Relaxed structures: Pm-3m RuAl(100) on Pmmn Ag3Sn(100)

10 cells of RuAl(100) on 3 of Ag3Sn(100), with [010] along [010]; the film is strained by +4.0% and +1.1% in the plane and −2.0% along its normal. The learned potential PET-MAD placed the film on the substrate, for up to three pairs of terminations. DFT then relaxed up to 6 Å on each side of the interface, with the rest of the substrate held and the rest of the film rigid, and the same atoms of each slab alone.

The interface (45 Ag, 40 Al, 40 Ru and 15 Sn atoms), relaxed in r2SCAN+rVV10:
140
Lattice="0 6.0215 0 -15.4955 0 0 0 0 35.84" pbc="T T F"
Sn -14.597 0.003 6.973
Sn -9.432 0.003 6.973
Sn -4.267 0.003 6.973
Ag -12.048 1.488 7.229
Ag -6.883 1.488 7.229
Ag -1.718 1.488 7.229
Ag -14.592 3.01 7.214
Ag -9.427 3.01 7.214
Ag -4.262 3.01 7.214
Ag -12.048 4.535 7.23
Ag -6.883 4.535 7.23
Ag -1.718 4.535 7.23
Ag -11.184 0.001 9.577
Ag -6.019 0.001 9.577
Ag -0.854 0.001 9.577
Ag -13.785 1.463 9.57
Ag -8.62 1.463 9.57
Ag -3.455 1.463 9.57
Sn -11.222 3.013 9.589
Sn -6.057 3.013 9.589
Sn -0.892 3.013 9.589
Ag -13.788 4.561 9.57
Ag -8.623 4.561 9.57
Ag -3.458 4.561 9.57
Sn -14.627 0 11.978
Sn -9.462 0 11.978
Sn -4.296 0 11.978
Ag -12.071 1.506 11.978
Ag -6.905 1.506 11.978
Ag -1.74 1.506 11.978
Ag -14.601 3.011 11.978
Ag -9.436 3.011 11.978
Ag -4.271 3.011 11.978
Ag -12.071 4.516 11.978
Ag -6.905 4.516 11.978
Ag -1.74 4.516 11.978
Ag -8.642 4.444 14.243
Ag -5.346 1.344 14.29
Ag -8.641 1.446 14.271
Sn -5.346 4.295 14.278
Sn -11.09 3 14.438
Ag -13.511 4.676 14.423
Ag -11.094 0.026 14.476
Ag -13.529 1.58 14.53
Ag -2.975 2.727 14.499
Ag -2.914 5.834 14.452
Sn -0.389 3.252 14.591
Ag -0.353 0.211 15.129
Ag -7.02 2.856 15.943
Ag -7.015 5.923 15.908
Ag -11.754 4.438 16.773
Ag -2.203 4.382 16.758
Ag -11.76 1.396 16.946
Ag -2.26 1.377 16.949
Ag -14.702 4.374 17.065
Ag -8.914 4.395 17.142
Ag -5.101 4.397 17.162
Sn -14.689 1.389 17.476
Sn -8.854 1.375 17.472
Sn -5.138 1.371 17.483
Ru -7.005 2.961 18.874
Ru -0.909 3.028 18.928
Ru -13.033 3.058 18.937
Ru -13.039 5.729 18.934
Ru -7.006 5.813 18.875
Ru -0.929 5.755 18.916
Ru -10.402 3.001 18.971
Ru -3.587 3.011 18.953
Ru -10.386 5.787 18.971
Ru -3.567 5.763 18.953
Al -14.736 1.374 20.336
Al -8.556 1.378 20.333
Al -5.429 1.379 20.327
Al -14.748 4.397 20.417
Al -8.585 4.391 20.366
Al -5.405 4.387 20.359
Al -11.694 1.374 20.477
Al -2.281 1.386 20.456
Al -11.67 4.399 20.635
Al -2.283 4.383 20.615
Ru -13.231 2.87 21.845
Ru -10.076 2.864 21.837
Ru -6.989 2.881 21.776
Ru -3.902 2.865 21.827
Ru -10.072 5.918 21.845
Ru -6.988 5.897 21.775
Ru -3.9 5.914 21.819
Ru -0.75 5.917 21.848
Ru -0.746 2.865 21.854
Ru -13.233 5.913 21.853
Al -14.736 1.379 23.329
Al -11.644 1.381 23.31
Al -8.506 1.381 23.287
Al -5.464 1.378 23.282
Al -2.344 1.378 23.305
Al -14.737 4.39 23.319
Al -11.639 4.389 23.322
Al -8.515 4.388 23.281
Al -5.455 4.39 23.277
Al -2.345 4.391 23.316
Ru -13.187 2.884 24.742
Ru -10.088 2.884 24.742
Ru -6.989 2.884 24.742
Ru -3.89 2.884 24.742
Ru -0.791 2.884 24.742
Ru -13.187 5.895 24.742
Ru -10.088 5.895 24.742
Ru -6.989 5.895 24.742
Ru -3.89 5.895 24.742
Ru -0.791 5.895 24.742
Al -14.736 1.379 26.151
Al -11.637 1.379 26.151
Al -8.537 1.379 26.151
Al -5.438 1.379 26.151
Al -2.339 1.379 26.151
Al -14.736 4.39 26.151
Al -11.637 4.39 26.151
Al -8.537 4.39 26.151
Al -5.438 4.39 26.151
Al -2.339 4.39 26.151
Ru -13.188 2.883 27.719
Ru -10.089 2.883 27.719
Ru -6.99 2.883 27.719
Ru -3.891 2.883 27.719
Ru -0.791 2.883 27.719
Ru -13.188 5.894 27.719
Ru -10.089 5.894 27.719
Ru -6.99 5.894 27.719
Ru -3.891 5.894 27.719
Ru -0.791 5.894 27.719
Al -14.737 1.381 28.918
Al -11.638 1.381 28.918
Al -8.539 1.381 28.918
Al -5.44 1.381 28.918
Al -2.341 1.381 28.918
Al -14.737 4.391 28.918
Al -11.638 4.391 28.918
Al -8.539 4.391 28.918
Al -5.44 4.391 28.918
Al -2.341 4.391 28.918

The strained slab of Pm-3m RuAl(100) alone (40 Al and 40 Ru atoms), relaxed in r2SCAN+rVV10:
80
Lattice="0 6.0215 0 -15.4955 0 0 0 0 23.04" pbc="T T F"
Ru -10.492 3.046 6.557
Ru -3.507 3.046 6.557
Ru -13.04 3.089 6.628
Ru -0.96 3.089 6.628
Ru -13.04 5.634 6.628
Ru -0.96 5.633 6.627
Ru -10.492 5.676 6.557
Ru -3.508 5.676 6.557
Ru -7 2.759 6.86
Ru -7 5.964 6.86
Al -14.748 1.351 7.796
Al -8.92 1.351 7.756
Al -5.08 1.351 7.756
Al -8.727 4.361 7.933
Al -5.273 4.361 7.934
Al -11.698 1.351 8.077
Al -2.302 1.35 8.077
Al -14.748 4.361 8.095
Al -11.668 4.361 8.282
Al -2.332 4.362 8.282
Ru -7 2.732 9.253
Ru -7 5.99 9.253
Ru -13.243 2.822 9.452
Ru -10.085 2.84 9.474
Ru -3.915 2.84 9.474
Ru -0.757 2.822 9.452
Ru -13.243 5.9 9.452
Ru -10.085 5.883 9.474
Ru -3.915 5.883 9.474
Ru -0.757 5.9 9.452
Al -14.748 1.351 10.948
Al -11.659 1.351 10.933
Al -8.532 1.35 10.929
Al -5.468 1.351 10.929
Al -2.341 1.35 10.933
Al -14.748 4.361 10.935
Al -11.667 4.361 10.947
Al -8.481 4.361 10.87
Al -5.519 4.361 10.87
Al -2.333 4.361 10.947
Ru -13.198 2.856 12.351
Ru -10.099 2.856 12.351
Ru -7 2.856 12.351
Ru -3.901 2.856 12.351
Ru -0.802 2.856 12.351
Ru -13.198 5.867 12.351
Ru -10.099 5.867 12.351
Ru -7 5.867 12.351
Ru -3.901 5.867 12.351
Ru -0.802 5.867 12.351
Al -14.746 1.351 13.761
Al -11.647 1.351 13.761
Al -8.548 1.351 13.761
Al -5.449 1.351 13.761
Al -2.35 1.351 13.761
Al -14.746 4.361 13.761
Al -11.647 4.361 13.761
Al -8.548 4.361 13.761
Al -5.449 4.361 13.761
Al -2.35 4.361 13.761
Ru -13.199 2.854 15.328
Ru -10.1 2.854 15.328
Ru -7 2.854 15.328
Ru -3.901 2.854 15.328
Ru -0.802 2.854 15.328
Ru -13.199 5.865 15.328
Ru -10.1 5.865 15.328
Ru -7 5.865 15.328
Ru -3.901 5.865 15.328
Ru -0.802 5.865 15.328
Al -14.748 1.352 16.527
Al -11.649 1.352 16.527
Al -8.55 1.352 16.527
Al -5.451 1.352 16.527
Al -2.352 1.352 16.527
Al -14.748 4.363 16.527
Al -11.649 4.363 16.527
Al -8.55 4.363 16.527
Al -5.451 4.363 16.527
Al -2.352 4.363 16.527
